Relaxed structures from a DFT study of these cases:
- an O vacancy with added F near the interface of amorphous Al2O3 on amorphous In3GaZn2O8
- an O vacancy near the interface of amorphous Al2O3 on amorphous In3GaZn2O8

They can include metastable forms and reference structures, such as a clean host or a free molecule. Learned potentials proposed many of the starting structures, and made any amorphous part.

A periodic cell (Al52Ga10In30O157Zn20), relaxed in r2SCAN:
269
Lattice="11 0 0 0 11 0 0 0 26.1985" pbc="T T T"
O 0.654 10.181 0.015
In 8.285 3.507 0.277
O 7.37 9.51 0.336
In 2.573 3.603 0.594
O 5.498 7.095 0.575
Zn 3.55 0.342 0.748
In 9.311 8.832 0.904
O 9.362 5.098 0.99
Ga 5.706 5.204 1.042
O 1.22 7.728 0.972
O 5.944 3.156 1.134
In 3.443 7.382 1.081
Zn 7.376 0.291 1.152
O 3.82 5.152 1.422
In 0.21 5.922 1.505
Zn 10.921 2.42 1.592
O 9.016 2.151 1.688
O 3.22 9.664 1.691
Zn 1.264 9.748 1.899
O 3.29 2.003 1.95
O 1.005 3.889 2.298
O 5.873 0.094 2.479
O 0.8 0.787 2.51
O 9.414 7.38 2.453
O 8.824 10.421 2.454
O 6.535 5.597 2.731
Zn 8.467 5.643 2.655
In 5.33 2.096 2.795
O 3.883 7.243 3.127
Ga 10.263 0.037 3.427
Zn 4.08 5.134 3.401
Ga 2.279 1.504 3.459
Zn 8.831 2.71 3.528
In 4.263 9.438 3.519
O 0.604 6.485 3.602
O 0.224 9.412 3.593
O 7.147 1.936 3.966
O 9.437 4.465 4.013
Ga 10.181 7.692 4.117
O 4.705 3.501 4.218
O 6.114 8.864 4.197
In 7.224 10.64 4.194
O 3.466 0.312 4.275
In 0.638 4.38 4.337
Zn 2.325 7.094 4.337
O 10 1.438 4.549
In 6.426 6.837 4.561
O 2.644 5.251 4.827
O 1.754 2.537 4.894
O 8.53 7.101 5.057
O 2.952 8.695 5.223
Zn 1.179 9.476 5.33
In 6.304 2.845 5.643
O 8.824 10.126 5.561
O 6.845 4.959 5.686
O 10.854 8.072 5.877
O 6.299 0.442 5.987
Zn 4.269 0.461 6.031
In 8.95 4.981 6.063
In 3.159 3.854 6.185
O 0.096 4.826 6.31
O 5.146 6.895 6.26
In 9.177 1.016 6.45
Zn 1.201 1.546 6.532
O 4.505 2.33 6.619
O 8.138 2.919 6.738
O 1.18 10.62 6.838
In 8.876 8.382 6.855
Zn 0.388 6.551 7.069
In 3.896 8.239 7.121
Zn 5.862 5.462 7.321
O 10.626 1.944 7.51
O 4.275 10.284 7.619
O 2.123 2.821 7.729
O 9.377 6.411 7.67
O 1.789 7.735 7.866
O 7.157 8.719 7.993
In 6.416 10.741 8.001
O 4.178 4.691 8.08
Ga 0.94 9.445 8.201
O 8.357 0.524 8.356
In 3.994 2.534 8.709
In 7.788 2.748 8.839
O 10.18 9.14 8.78
O 5.949 1.7 8.909
O 6.838 4.806 8.916
In 0.387 3.006 9.086
O 4.364 8.017 9.245
Zn 8.644 5.58 9.261
O 9.453 3.829 9.689
Zn 2.298 7.483 9.808
O 1.806 9.647 9.831
In 6.563 8.159 9.926
In 3.94 10.102 9.866
O 3.25 1.076 10.019
In 9.281 0.05 10.138
In 4.843 5.186 10.057
O 6.061 10.203 10.188
Ga 10.169 8.036 10.333
O 10.849 1.34 10.383
O 1.851 3.717 10.38
O 8.512 7.19 10.41
O 0.544 6.891 10.608
Zn 1.483 0.422 10.673
O 4.643 3.236 10.725
Zn 5.969 1.621 10.917
O 7.964 1.642 10.856
O 3.217 6.291 11.061
O 6.019 6.492 11.163
O 9.865 9.507 11.504
Ga 3.008 2.723 11.563
In 9.245 2.928 11.831
In 1.443 5.29 11.827
O 3.718 9.537 12.007
Zn 7.885 6.369 12.138
O 2.09 1.277 12.332
In 4.48 7.482 12.297
O 10.854 3.994 12.399
O 7.939 4.503 12.556
O 5.301 1.238 12.683
O 6.236 8.584 12.67
Zn 5.511 10.356 12.783
O 2.892 4.052 12.852
O 10.005 1.407 13.306
Ga 9.915 8.97 13.288
O 8.695 7.57 13.484
Ga 0.824 1.449 13.61
O 0.62 8.394 13.725
In 2.45 9.492 13.651
O 0.914 5.667 14.004
O 3.395 7.549 14.01
Al 10.948 4.232 14.123
Ga 5.877 2.067 14.196
O 5.673 3.912 14.229
Al 7.531 4.222 14.254
Zn 3.84 4.505 14.356
O 7.686 2.421 14.474
In 7.124 8.516 14.569
O 1.3 10.966 14.596
O 0.901 2.893 14.749
O 6.348 10.469 14.667
O 9.403 9.933 14.81
O 9.418 4.53 14.943
Al 0.747 7.095 14.932
In 9.131 1.093 15.22
O 7.261 5.719 15.326
O 3.043 9.403 15.733
O 10.199 7.26 15.841
O 5.227 1.588 15.925
O 4.037 5.775 15.9
Al 8.963 5.968 15.912
Al 3.629 7.652 15.852
O 5.607 7.696 15.938
O 1.906 6.896 16.22
Al 6.138 0.084 16.281
O 2.981 3.536 16.302
Al 9.757 8.966 16.293
Al 1.795 10.542 16.288
Al 5.763 5.862 16.379
Al 1.191 2.663 16.507
O 8.069 8.487 16.613
O 10.356 2.092 16.72
Al 2.361 5.205 16.697
O 7.815 0.419 16.806
O 2.007 1.163 16.913
Al 4.522 2.883 16.959
O 0.255 9.742 16.963
O 0.616 4.328 17.082
O 5.727 4.193 17.228
O 5.481 9.874 17.385
Al 9.762 3.594 17.474
O 8.869 5.164 17.487
Al 6.525 8.301 17.474
O 8.026 2.9 17.887
O 3.837 7.785 17.854
O 6.617 6.428 17.957
Al 7.261 4.483 18.12
O 2.562 10.283 18.238
Al 4.069 9.441 18.335
Al 7.904 1.238 18.369
O 4.179 2.037 18.455
O 2.525 5.337 18.451
Al 2.504 1.161 18.741
Al 0.806 9.664 18.704
O 1.402 2.612 18.86
Al 2.678 7.004 18.925
Al 1.088 4.415 19.108
O 6.455 0.617 19.193
O 1.297 8.033 19.165
O 6.816 8.587 19.229
O 10.161 3.541 19.282
O 10.142 9.145 19.338
O 9.311 0.928 19.415
O 0.008 5.79 19.502
O 0.774 0.257 19.61
Al 10.87 1.899 19.602
Al 7.205 6.861 19.674
O 7.505 4.787 19.884
Al 10.65 7.485 19.946
Al 5.041 1.56 19.959
Al 9.418 5.103 20.077
O 8.903 6.871 20.074
O 4.514 9.411 20.128
Al 6.371 10.024 20.295
Al 9.475 10.407 20.323
O 3.332 0.908 20.43
O 3.401 6.843 20.521
O 5.9 6.435 20.818
O 5.9 2.87 20.922
O 1.814 4.368 20.902
O 7.958 10.241 21.108
Al 4.805 7.813 21.231
O 0.414 1.97 21.344
Al 6.088 4.693 21.281
O 5.542 0.39 21.417
Al 0.953 0.258 21.524
Al 3.769 10.498 21.526
Al 2.932 5.547 21.608
O 2.045 9.863 21.568
O 0.15 7.481 21.657
O 9.735 4.809 21.82
O 10.407 10.474 21.801
O 6.16 8.787 21.922
Al 1.356 3.188 22.126
O 4.356 4.614 22.129
Al 6.424 1.738 22.254
Al 1.711 8.198 22.371
O 3.646 8.351 22.543
O 8.127 2.168 22.718
Al 0.138 5.886 22.683
Al 7.533 9.515 22.659
O 7.12 4.812 22.803
O 1.952 6.385 22.807
Al 8.671 3.907 22.912
O 2.784 2.522 22.98
O 3.939 10.951 23.349
O 0.654 4.162 23.364
O 1.072 0.481 23.488
Al 4.169 3.502 23.502
O 8.974 8.903 23.486
Al 10.443 9.995 23.475
O 7.006 10.987 23.627
O 5.574 2.413 23.66
Al 2.695 1.025 23.925
O 0.738 8.807 23.882
O 5.002 6.375 23.999
Al 4.183 7.861 24.134
Al 8.308 1.159 24.228
Al 6.56 5.741 24.24
O 10.282 6.243 24.197
Al 5.368 10.758 24.412
O 9.805 0.308 24.559
O 9.245 3.739 24.556
Al 9.235 7.529 24.624
O 5.391 9.04 24.739
O 7.525 7.124 24.846
Al 10.96 4.121 24.977
Al 0.51 0.784 25.306
O 4.059 3.474 25.272
O 2.93 8.091 25.321
O 2.325 1.135 25.613
O 7.429 1.749 25.63
Al 5.644 2.521 25.601
O 6.607 4.625 25.604
Al 1.261 8.609 25.569
O 5.07 0.779 25.796
O 0.146 2.46 25.823
Al 6.473 8.21 25.863
O 1.133 4.951 26.026

A periodic cell (Al52Ga10In30O157Zn20, charge +2), relaxed in r2SCAN:
269
Lattice="11 0 0 0 11 0 0 0 26.1985" pbc="T T T"
O 7.641 9.435 0.221
O 0.21 9.951 0.198
In 8.314 3.536 0.294
O 5.599 7.115 0.576
In 2.602 3.68 0.683
Zn 6.932 0.217 0.837
Zn 3.592 0.3 0.797
O 9.274 5.229 0.945
O 1.221 7.631 0.915
Ga 5.747 5.217 1.072
In 3.498 7.409 1.089
O 5.928 3.166 1.153
In 9.387 9.237 1.285
O 3.861 5.21 1.409
In 0.191 5.867 1.465
Zn 0.028 2.323 1.662
O 9.147 2.289 1.676
O 3.188 9.62 1.738
O 3.26 1.978 1.913
Zn 1.292 9.818 2.025
O 1.037 3.894 2.296
O 9.484 7.492 2.324
O 5.808 0.085 2.399
O 8.799 10.65 2.644
O 0.814 0.732 2.653
O 6.555 5.634 2.74
Zn 8.478 5.706 2.66
In 5.307 2.099 2.807
O 3.912 7.248 3.136
Zn 4.122 5.188 3.436
Ga 2.318 1.51 3.505
Zn 8.833 2.746 3.505
O 0.597 6.473 3.557
O 0.186 9.39 3.612
In 4.262 9.435 3.569
Ga 10.217 0.023 3.797
O 7.134 1.966 3.939
O 9.44 4.529 3.99
Ga 10.214 7.671 4.093
O 4.721 3.534 4.186
O 6.151 8.917 4.172
In 7.208 10.723 4.179
O 3.594 0.375 4.26
In 0.644 4.37 4.343
Zn 2.319 7.091 4.327
O 10.054 1.63 4.626
In 6.445 6.889 4.574
O 2.644 5.262 4.821
O 1.797 2.558 4.915
O 8.562 7.177 4.964
O 2.942 8.711 5.196
Zn 1.179 9.449 5.388
O 9.004 10.257 5.44
In 6.311 2.92 5.624
O 6.873 5.027 5.67
O 10.874 8.05 5.866
O 6.379 0.482 6.003
Zn 4.327 0.515 6.057
In 8.974 4.987 6.068
In 3.142 3.914 6.242
O 5.116 6.909 6.218
O 0.119 4.847 6.301
In 9.166 1.122 6.497
Zn 1.199 1.589 6.566
O 4.53 2.387 6.607
O 8.113 2.989 6.759
In 8.942 8.431 6.833
O 1.15 10.654 6.838
Zn 0.404 6.556 7.101
In 3.9 8.258 7.121
Zn 5.867 5.505 7.314
O 10.63 2.05 7.521
O 9.376 6.43 7.635
O 4.302 10.3 7.592
O 2.14 2.836 7.76
O 1.803 7.768 7.853
O 7.189 8.737 7.9
In 6.442 10.761 8.02
O 4.18 4.728 8.067
Ga 0.951 9.481 8.221
O 8.379 0.548 8.371
In 4.01 2.544 8.717
O 10.19 9.136 8.748
O 5.958 1.715 8.923
In 7.77 2.799 8.87
O 6.832 4.854 8.903
In 0.385 3.032 9.14
Zn 8.658 5.606 9.249
O 4.399 8.02 9.211
O 9.44 3.859 9.715
Zn 2.281 7.512 9.813
O 1.832 9.647 9.836
In 6.583 8.139 9.85
In 3.975 10.099 9.874
O 3.285 1.063 10.001
In 4.816 5.225 10.052
O 6.107 10.175 10.149
In 9.265 0.093 10.188
Ga 10.162 8.059 10.323
O 10.877 1.329 10.37
O 1.855 3.765 10.392
O 8.508 7.21 10.388
O 0.527 6.901 10.587
Zn 1.524 0.44 10.671
O 4.634 3.267 10.721
Zn 5.954 1.662 10.938
O 7.953 1.683 10.871
O 3.206 6.334 11.056
O 6.02 6.515 11.143
O 9.863 9.521 11.498
Ga 3.004 2.782 11.583
In 1.427 5.334 11.846
In 9.21 2.971 11.875
O 3.733 9.547 12.003
Zn 7.864 6.408 12.136
O 2.105 1.323 12.321
In 4.495 7.494 12.301
O 10.846 4.011 12.409
O 7.932 4.547 12.593
O 5.305 1.244 12.69
O 6.24 8.586 12.691
Zn 5.512 10.36 12.81
O 2.897 4.114 12.854
O 10.001 1.41 13.291
Ga 9.914 8.98 13.286
O 8.699 7.579 13.486
Ga 0.821 1.462 13.589
In 2.454 9.485 13.643
O 0.618 8.401 13.726
O 0.899 5.681 14.013
O 3.395 7.548 14.008
Al 10.939 4.244 14.135
Ga 5.877 2.072 14.206
O 5.667 3.917 14.26
Al 7.517 4.234 14.282
Zn 3.841 4.53 14.364
O 7.689 2.43 14.462
In 7.127 8.518 14.58
O 1.309 10.975 14.567
O 0.895 2.899 14.741
O 6.332 10.465 14.677
O 9.392 9.939 14.81
Al 0.739 7.109 14.94
O 9.426 4.518 15.008
In 9.13 1.097 15.21
O 7.264 5.72 15.361
O 3.046 9.405 15.737
Al 3.622 7.65 15.85
O 5.224 1.591 15.932
O 4.029 5.78 15.913
Al 8.962 5.981 15.944
O 10.195 7.269 15.85
O 5.602 7.693 15.954
O 1.9 6.902 16.228
Al 6.124 0.081 16.285
O 2.969 3.542 16.302
Al 9.747 8.971 16.29
Al 1.79 10.548 16.257
Al 5.752 5.864 16.393
Al 1.191 2.664 16.491
O 8.065 8.483 16.625
O 10.36 2.087 16.723
Al 2.358 5.212 16.702
O 7.805 0.421 16.793
O 2.008 1.162 16.895
O 0.261 9.735 16.938
Al 4.515 2.893 16.95
O 0.611 4.327 17.092
O 5.714 4.2 17.245
Al 9.76 3.612 17.437
O 5.483 9.871 17.406
O 8.879 5.195 17.535
Al 6.52 8.292 17.48
O 8.024 2.92 17.853
O 3.829 7.77 17.868
O 6.611 6.422 17.984
Al 7.256 4.496 18.12
O 2.554 10.283 18.237
Al 7.888 1.26 18.335
Al 4.05 9.43 18.315
O 4.163 2.052 18.45
O 2.514 5.328 18.462
Al 2.506 1.161 18.704
Al 0.802 9.633 18.665
O 1.396 2.595 18.862
Al 2.679 6.988 18.945
Al 1.075 4.399 19.092
O 6.434 0.645 19.171
O 1.304 8.03 19.208
O 6.808 8.575 19.243
O 10.156 3.536 19.265
O 10.12 9.104 19.288
O 9.29 0.922 19.373
O 0.013 5.779 19.541
O 0.736 0.222 19.57
Al 10.848 1.885 19.55
Al 7.198 6.851 19.695
Al 5.022 1.574 19.943
O 7.498 4.767 19.9
Al 10.645 7.475 19.962
Al 9.413 5.082 20.065
O 8.892 6.856 20.142
O 4.502 9.401 20.125
Al 6.343 10.047 20.224
Al 9.445 10.386 20.244
O 3.309 0.908 20.417
O 3.412 6.808 20.543
O 5.885 2.861 20.937
O 1.825 4.334 20.923
O 5.904 6.415 20.866
O 7.922 10.276 21.046
Al 4.8 7.805 21.238
O 0.387 1.924 21.313
Al 6.104 4.665 21.285
Al 0.915 0.212 21.42
O 5.523 0.384 21.404
Al 3.761 10.502 21.49
Al 2.956 5.507 21.631
O 2.037 9.858 21.6
O 0.136 7.468 21.692
O 10.376 10.42 21.729
O 9.757 4.768 21.82
O 6.143 8.779 21.951
Al 1.369 3.103 22.091
Al 6.418 1.72 22.247
O 4.341 4.545 22.21
Al 1.714 8.167 22.39
Al 0.203 5.791 22.638
O 3.635 8.327 22.562
Al 7.489 9.604 22.593
O 8.122 2.162 22.71
O 7.154 4.791 22.817
O 1.957 6.353 22.815
Al 8.709 3.867 22.919
O 2.714 2.351 23.029
O 0.692 4.082 23.349
O 3.929 10.895 23.336
O 8.937 8.943 23.396
Al 10.469 10.027 23.413
O 0.918 0.391 23.483
Al 4.094 3.356 23.511
O 6.997 0.03 23.607
O 5.558 2.357 23.68
Al 2.571 0.806 23.924
O 0.705 8.794 23.944
Al 9.067 7.334 23.982
O 10.285 6.219 24.106
O 4.973 6.397 24.053
Al 8.308 1.197 24.233
Al 6.484 5.668 24.223
Al 4.222 7.918 24.154
Al 5.358 10.774 24.368
O 9.735 0.242 24.587
O 9.327 3.588 24.565
O 7.55 7.041 24.745
O 5.482 9.065 24.774
Al 0.067 3.877 24.965
O 3.975 3.33 25.293
Al 0.407 0.6 25.363
O 2.985 8.19 25.356
O 2.23 0.475 25.602
Al 5.653 2.567 25.611
O 6.559 4.545 25.57
Al 1.286 8.578 25.604
O 7.427 1.754 25.653
O 5.144 0.728 25.84
O 0.34 2.3 25.849
Al 6.596 8.163 25.816
O 1.097 4.866 25.998

A periodic cell (Al52Ga10In30O157Zn20, charge +1, net moment 1 μB), relaxed in r2SCAN:
269
Lattice="11 0 0 0 11 0 0 0 26.1985" pbc="T T T"
O 7.572 9.533 0.228
In 8.229 3.594 0.382
O 9.804 4.965 0.364
In 2.531 3.816 0.494
O 5.638 7.171 0.485
O 10.92 10.479 0.667
Zn 6.84 0.255 0.826
Zn 3.514 0.423 0.812
O 1.324 7.704 0.923
Ga 5.764 5.292 0.99
O 5.981 3.218 1.082
In 3.609 7.527 1.09
O 3.879 5.274 1.327
In 9.305 9.33 1.274
In 0.161 6.06 1.566
O 9.162 2.38 1.731
Zn 10.998 2.771 1.733
Zn 1.271 9.557 1.731
O 3.221 9.675 1.682
O 3.283 2.138 1.865
O 1.162 4.25 2.217
O 9.546 7.468 2.174
O 5.754 0.16 2.422
O 0.824 1.12 2.576
O 6.624 5.666 2.633
O 8.747 10.668 2.737
In 5.319 2.196 2.765
Zn 8.463 5.946 2.996
O 4.01 7.294 3.157
Zn 4.025 5.192 3.341
Ga 10.372 0.266 3.411
Ga 2.346 1.696 3.47
O 0.211 9.542 3.532
In 4.257 9.608 3.545
Zn 8.819 2.766 3.592
O 0.607 6.668 3.636
O 7.108 2.028 3.942
O 9.518 4.553 3.927
O 4.702 3.606 4.148
Ga 10.213 7.872 4.104
O 6.111 8.993 4.18
O 3.511 0.492 4.267
Zn 2.389 7.225 4.339
In 7.219 10.771 4.252
In 0.687 4.551 4.352
In 6.271 6.949 4.519
O 10.009 1.556 4.638
O 8.545 7.144 4.724
O 2.661 5.386 4.83
O 1.768 2.728 4.89
O 2.943 8.853 5.196
Zn 1.154 9.603 5.33
In 6.268 2.962 5.626
O 6.848 5.1 5.63
O 8.755 10.197 5.685
O 10.804 8.214 5.885
O 6.267 0.567 6.006
Zn 4.246 0.596 6.067
In 8.949 5.014 6.05
In 3.115 4.037 6.275
O 0.09 4.952 6.309
O 5.087 6.986 6.262
In 9.175 1.086 6.511
Zn 1.157 1.695 6.506
O 4.471 2.482 6.594
O 8.105 3.017 6.715
O 1.104 10.752 6.837
In 8.87 8.519 6.948
Zn 0.359 6.683 7.049
In 3.877 8.355 7.147
Zn 5.866 5.571 7.311
O 10.594 2.13 7.492
O 9.292 6.508 7.584
O 4.247 10.394 7.635
O 2.106 2.907 7.748
O 1.774 7.844 7.846
O 7.109 8.788 8.046
In 6.4 10.817 8.017
O 4.167 4.795 8.083
Ga 0.924 9.552 8.2
O 8.347 0.6 8.398
In 3.984 2.595 8.705
In 7.771 2.823 8.84
O 10.167 9.19 8.786
O 5.935 1.77 8.893
O 6.823 4.875 8.882
In 0.368 3.091 9.113
Zn 8.619 5.664 9.221
O 4.335 8.116 9.274
O 9.425 3.918 9.689
Zn 2.303 7.544 9.803
O 1.779 9.725 9.834
In 3.915 10.177 9.907
O 3.22 1.152 10.024
In 6.552 8.244 10.005
In 4.846 5.225 10.06
In 9.235 0.096 10.201
O 6.038 10.302 10.235
Ga 10.181 8.081 10.344
O 10.799 1.413 10.386
O 1.851 3.761 10.39
O 8.52 7.238 10.409
O 0.56 6.937 10.604
Zn 1.435 0.486 10.661
O 4.646 3.273 10.721
Zn 5.955 1.658 10.921
O 7.938 1.701 10.875
O 3.219 6.329 11.055
O 6.033 6.506 11.169
O 9.888 9.534 11.532
Ga 3.005 2.735 11.55
In 9.262 2.957 11.817
In 1.459 5.326 11.835
O 3.714 9.538 12.034
Zn 7.904 6.35 12.115
O 2.085 1.283 12.321
In 4.485 7.487 12.302
O 10.851 4.041 12.392
O 7.957 4.503 12.59
O 6.258 8.598 12.625
O 5.29 1.249 12.695
O 2.904 4.067 12.838
Zn 5.523 10.369 12.765
O 10.01 1.395 13.291
Ga 9.937 8.936 13.297
O 8.709 7.542 13.482
Ga 0.824 1.413 13.597
In 2.462 9.46 13.678
O 0.635 8.368 13.782
O 0.943 5.649 14.036
O 3.408 7.506 14.027
Al 10.967 4.221 14.116
Ga 5.877 2.046 14.215
O 5.685 3.893 14.27
Al 7.546 4.185 14.274
Zn 3.851 4.479 14.342
O 7.688 2.388 14.491
In 7.129 8.478 14.544
O 1.344 10.962 14.619
O 0.941 2.879 14.704
O 6.347 10.417 14.663
O 9.418 9.897 14.815
O 9.465 4.474 15.006
Al 0.773 7.06 14.984
In 9.128 1.04 15.193
O 7.3 5.655 15.365
O 3.045 9.336 15.771
O 5.239 1.522 15.938
O 4.044 5.71 15.921
O 10.219 7.212 15.881
Al 3.645 7.584 15.859
O 5.616 7.622 15.928
Al 8.99 5.918 15.96
Al 6.151 0.016 16.283
O 3.004 3.458 16.299
O 1.926 6.82 16.285
Al 9.761 8.925 16.293
Al 1.81 10.502 16.308
Al 1.215 2.596 16.433
Al 5.777 5.784 16.369
O 8.077 8.421 16.593
O 10.39 2.025 16.654
Al 2.404 5.119 16.728
O 7.833 0.341 16.796
O 2 1.122 16.966
Al 4.533 2.805 16.973
O 0.272 9.686 16.956
O 0.673 4.219 17.123
O 5.731 4.119 17.233
Al 9.779 3.497 17.433
O 5.499 9.792 17.383
O 8.908 5.093 17.541
Al 6.544 8.222 17.457
O 8.048 2.822 17.846
O 6.64 6.346 17.942
O 3.866 7.688 17.896
Al 7.27 4.395 18.098
O 2.576 10.215 18.249
Al 4.08 9.362 18.324
Al 7.925 1.164 18.354
O 4.19 1.979 18.481
O 2.566 5.227 18.511
Al 0.813 9.584 18.684
Al 2.527 1.103 18.771
Al 2.664 6.912 18.908
O 1.449 2.531 19.029
Al 1.074 4.309 19.09
O 6.457 0.557 19.161
O 10.186 3.436 19.242
O 1.298 7.95 19.158
O 6.859 8.492 19.213
O 10.132 9.044 19.299
O 9.336 0.854 19.388
O 0.012 5.712 19.431
O 0.75 0.148 19.611
Al 10.886 1.809 19.661
Al 7.203 6.758 19.655
O 7.5 4.688 19.868
Al 10.626 7.392 19.899
Al 5.057 1.475 19.975
Al 9.422 4.996 19.97
O 8.9 6.763 20.096
O 4.575 9.293 20.104
Al 6.403 9.955 20.228
Al 9.499 10.327 20.299
O 3.346 0.807 20.442
O 5.814 6.292 20.735
O 3.201 6.843 20.655
O 5.911 2.754 20.97
O 7.956 10.281 21.043
O 1.687 4.339 21.068
Al 4.931 7.752 21.248
Al 6.122 4.562 21.279
O 2.11 9.642 21.337
O 5.54 0.267 21.395
O 0.389 1.777 21.429
Al 0.959 0.013 21.471
Al 3.809 10.385 21.504
O 0.267 7.323 21.592
O 9.835 4.628 21.68
Al 2.945 5.397 21.711
Al 2.022 7.902 21.807
O 10.403 10.253 21.793
O 6.3 8.685 21.889
Al 1.265 3.032 22.23
O 4.335 4.451 22.191
Al 6.493 1.563 22.293
Al 0.218 5.66 22.515
O 3.771 8.358 22.493
O 8.171 2.146 22.602
Al 7.546 9.633 22.619
O 7.228 4.786 22.745
Al 8.752 3.847 22.814
O 2.007 6.347 22.906
O 2.65 2.277 23.096
O 1.124 10.909 23.328
O 3.922 10.869 23.352
O 6.984 0.086 23.548
Al 4.091 3.247 23.478
O 0.635 4.072 23.458
O 8.939 9.05 23.495
Al 10.525 10.03 23.585
O 5.57 2.301 23.668
O 5.266 6.495 23.785
O 10.113 5.959 23.927
Al 2.512 0.695 23.96
Al 4.335 7.882 24.083
Al 6.747 5.772 24.163
Al 9.448 7.526 24.223
Al 8.577 1.569 24.28
Al 5.387 10.814 24.349
O 9.253 3.357 24.481
O 9.971 0.511 24.605
O 0.046 8.364 24.602
O 5.491 9.093 24.747
O 7.791 7.125 24.83
Al 10.795 4.383 25.057
O 4.019 3.403 25.245
O 3.031 7.796 25.217
Al 1.361 7.281 25.323
O 6.659 4.677 25.543
O 2.109 0.635 25.643
O 7.439 1.78 25.648
Al 5.661 2.547 25.57
O 1.2 5.494 25.725
Al 6.672 8.209 25.747
O 5.101 0.755 25.832
Al 0.339 0.881 25.825
O 0.52 2.718 25.982
